Relaxed point defects in HfTi5N5 (C2/m)

Each is one defect in a periodic cell, named by the atoms that it adds and removes. Nearby atoms may have rearranged, and its site needn't be the most stable one. Unless it was free, the lattice is the bulk crystal's, which may come from another functional.

Ga in place of one Hf atom (GaHf7N40Ti40, net moment 0.1 μB), relaxed in r2SCAN:
88
Lattice="9.5902 0 -0.0013 1.9246 8.6274 -5.728 -1.9246 8.6274 5.728" pbc="T T T"
Ti 4.737 8.627 -4.809
N 9.624 8.627 -4.775
Ti 2.975 6.485 -3.821
N 7.686 6.476 -3.784
N 2.852 8.627 -3.841
Ti 7.768 8.627 -3.815
Ti 2.975 10.77 -3.821
N 7.686 10.779 -3.784
Ti 0.962 4.314 -2.864
Ti 5.754 6.477 -2.869
Ti 0.966 8.627 -2.876
Ti 5.754 10.777 -2.869
N 3.832 6.476 -1.95
N 8.636 8.627 -1.954
N 3.832 10.779 -1.95
Ti 3.741 4.313 -1.911
N 8.632 4.305 -1.946
Ti 8.537 6.467 -1.914
Ti 3.745 8.627 -1.904
Ti 8.537 10.788 -1.914
Ti 3.741 12.942 -1.911
N 8.632 12.95 -1.946
N 6.74 2.15 -0.975
N 1.938 4.304 -0.975
N 6.736 6.468 -0.976
N 1.939 8.627 -0.982
N 6.736 10.787 -0.976
N 1.938 12.951 -0.975
N 6.74 15.105 -0.975
Ti 1.957 2.139 -0.912
Ti 6.763 4.306 -0.918
Ti 1.96 6.469 -0.922
Ti 6.762 8.627 -0.918
Ti 1.96 10.786 -0.922
Ti 6.763 12.949 -0.918
Ti 1.957 15.116 -0.912
Ga 0 0 0
N 4.795 0 -0.001
N 0 2.078 0
Hf 4.795 2.152 -0.001
Hf 0 4.301 0
N 4.795 4.311 -0.001
N 0 6.461 0
Hf 4.795 6.467 -0.001
Hf 0 8.627 0
N 4.795 8.627 -0.001
N 0 10.794 0
Hf 4.795 10.788 -0.001
N 4.795 12.944 -0.001
Hf 0 12.954 0
Hf 4.795 15.103 -0.001
N 0 15.177 0
Ti 7.633 2.139 0.911
Ti 2.827 4.306 0.917
Ti 7.63 6.469 0.921
Ti 2.828 8.627 0.916
Ti 7.63 10.786 0.921
Ti 2.827 12.949 0.917
Ti 7.633 15.116 0.911
N 2.851 2.15 0.973
N 7.653 4.304 0.974
N 2.854 6.468 0.975
N 7.652 8.627 0.98
N 2.854 10.787 0.975
N 7.653 12.951 0.974
N 2.851 15.105 0.973
N 0.958 4.305 1.945
Ti 5.85 4.313 1.91
Ti 1.053 6.467 1.912
N 5.758 6.476 1.949
Ti 5.845 8.627 1.903
Ti 1.053 10.788 1.912
N 5.758 10.779 1.949
Ti 5.85 12.942 1.91
N 0.958 12.95 1.945
N 0.954 8.627 1.953
Ti -0.962 4.314 2.864
Ti 3.836 6.477 2.867
Ti -0.966 8.627 2.876
Ti 3.836 10.777 2.867
N 1.904 6.476 3.783
Ti 6.615 6.485 3.82
Ti 1.822 8.627 3.813
N 6.738 8.627 3.839
N 1.904 10.779 3.783
Ti 6.615 10.77 3.82
N -0.034 8.627 4.773
Ti 4.853 8.627 4.807

Ga in place of one Ti atom (GaHf8N40Ti39), relaxed in r2SCAN:
88
Lattice="9.5902 0 -0.0013 1.9246 8.6274 -5.728 -1.9246 8.6274 5.728" pbc="T T T"
Ti 4.794 8.629 -4.826
N 9.537 8.63 -4.809
Ti 2.989 6.518 -3.82
N 7.687 6.479 -3.781
N 2.923 8.63 -3.79
Ti 7.718 8.63 -3.827
Ti 2.99 10.74 -3.82
N 7.688 10.779 -3.781
Ti 0.965 4.345 -2.863
Ti 5.76 6.473 -2.864
Ga 0.965 8.619 -2.863
Ti 5.76 10.785 -2.864
Ti 0.965 12.912 -2.863
Ti 3.743 4.327 -1.913
N 8.634 4.324 -1.947
N 3.833 6.479 -1.946
Ti 8.531 6.518 -1.908
Ti 3.803 8.63 -1.9
N 8.598 8.63 -1.937
Ti 8.531 10.739 -1.908
N 3.833 10.779 -1.946
Ti 3.743 12.931 -1.913
N 8.634 12.934 -1.947
N 6.736 2.163 -0.983
N 1.941 4.324 -0.978
N 6.738 6.465 -0.969
N 6.738 10.793 -0.969
N 1.941 12.935 -0.978
N 6.736 15.095 -0.983
Ti 1.962 2.161 -0.922
Ti 6.764 4.319 -0.917
Ti 1.969 6.506 -0.908
N 1.983 8.63 -0.92
Ti 6.726 8.629 -0.901
Ti 1.969 10.753 -0.907
Ti 6.764 12.94 -0.917
Ti 1.962 15.098 -0.922
N 0 2.155 0.007
Hf 4.798 2.164 -0.003
Hf 0.003 4.315 0.001
N 4.798 4.315 0
N 0.005 6.476 -0.004
Hf 4.798 6.467 0.004
Hf -0.003 8.629 0.031
N 4.797 8.629 0.019
N 0.005 10.782 -0.005
Hf 4.798 10.791 0.004
Hf 0.003 12.943 0.001
N 4.798 12.943 0
N 0 15.103 0.006
Hf 4.798 15.094 -0.003
Ti 7.627 2.125 0.908
Ti 2.832 4.313 0.918
Ti 7.634 6.47 0.923
Ti 7.634 10.788 0.923
Ti 2.832 12.946 0.918
Ti 7.626 15.133 0.908
N 2.858 2.166 0.97
N 7.655 4.307 0.979
N 2.86 6.468 0.984
Ti 2.866 8.629 0.975
N 7.647 8.629 0.979
N 2.86 10.791 0.984
N 7.655 12.951 0.979
N 2.858 15.092 0.97
N 0.962 4.307 1.948
Ti 5.853 4.303 1.914
Ti 1.052 6.471 1.913
N 5.764 6.455 1.948
N 0.972 8.629 1.948
Ti 5.847 8.629 1.916
Ti 1.052 10.787 1.913
N 5.764 10.803 1.948
N 0.961 12.952 1.948
Ti 5.853 12.955 1.914
Ti 3.836 6.457 2.864
Ti -0.959 8.629 2.865
Ti 3.836 10.802 2.864
N 1.907 6.455 3.781
Ti 6.619 6.471 3.816
Ti 1.825 8.629 3.813
N 6.699 8.629 3.781
N 1.907 10.803 3.781
Ti 6.62 10.787 3.816
N 0.024 8.629 4.749
Ti 4.806 8.629 4.754
N 2.875 8.629 5.71
Hf 7.674 8.629 5.698

Ga in place of one N atom (GaHf8N39Ti40), relaxed in r2SCAN:
88
Lattice="9.5902 0 -0.0013 1.9246 8.6274 -5.728 -1.9246 8.6274 5.728" pbc="T T T"
Ti 4.781 8.627 -4.841
N 9.524 8.627 -4.833
Ti 2.979 6.494 -3.8
N 7.678 6.462 -3.785
N 2.92 8.627 -3.82
Ti 7.735 8.627 -3.833
Ti 2.979 10.76 -3.8
N 7.678 10.793 -3.785
Ti 10.425 8.627 -3.046
Ti 10.544 4.306 -2.861
Ti 5.786 6.427 -2.868
Ti 5.786 10.827 -2.868
Ti 4.075 8.627 -2.066
N 3.867 6.426 -1.96
N 8.592 8.627 -1.961
N 3.867 10.829 -1.96
Ti 3.74 4.297 -1.91
N 8.624 4.305 -1.943
Ti 8.555 6.471 -1.917
Ti 8.555 10.784 -1.917
N 8.624 12.95 -1.943
Ti 3.74 12.958 -1.91
Ga 2.039 8.627 -1.069
N 6.727 2.159 -0.983
N 1.939 4.246 -0.966
N 6.746 6.454 -0.974
N 6.746 10.801 -0.974
N 1.939 13.009 -0.966
N 6.727 15.096 -0.983
Ti 1.956 2.153 -0.911
Ti 6.758 4.306 -0.916
Ti 1.943 6.297 -0.874
Ti 6.76 8.627 -0.93
Ti 1.943 10.957 -0.874
Ti 6.758 12.949 -0.916
Ti 1.956 15.102 -0.911
N 9.583 2.15 -0.006
Hf 4.794 2.157 -0.003
N 4.797 4.312 0.003
Hf 9.579 4.295 0.012
N 9.573 6.449 0.022
Hf 4.785 6.478 -0.003
N 4.838 8.627 0.01
Hf 4.785 10.777 -0.003
N 9.573 10.805 0.022
N 4.797 12.943 0.003
Hf 9.579 12.96 0.012
Hf 4.794 15.098 -0.003
N 9.583 15.105 -0.006
Hf 9.487 8.627 0.065
Ti 7.62 2.169 0.905
Ti 2.838 4.295 0.933
Ti 7.623 6.449 0.923
Ti 7.623 10.806 0.923
Ti 2.838 12.96 0.933
Ti 7.62 15.086 0.905
N 2.853 2.158 0.975
N 7.643 4.309 0.981
N 2.859 6.434 1
N 7.606 8.627 0.996
N 2.859 10.821 1
N 7.643 12.946 0.981
N 2.853 15.097 0.975
Ti 2.904 8.627 1.118
Ti 5.844 4.311 1.915
Ti 1.052 6.479 1.917
N 5.753 6.459 1.948
Ti 5.831 8.627 1.913
Ti 1.052 10.776 1.917
N 5.753 10.796 1.948
Ti 5.844 12.944 1.915
N 0.954 4.308 1.955
N 0.946 8.627 1.97
N 0.954 12.947 1.955
Ti 8.62 4.321 2.867
Ti 3.827 6.447 2.869
Ti 8.614 8.627 2.883
Ti 3.827 10.808 2.869
N 1.905 6.467 3.79
Ti 6.602 6.473 3.813
Ti 1.817 8.627 3.826
N 6.689 8.627 3.775
N 1.905 10.788 3.79
Ti 6.602 10.782 3.813
N 0.011 8.627 4.749
Ti 4.814 8.627 4.778
N 2.863 8.627 5.714
Hf 7.663 8.627 5.708
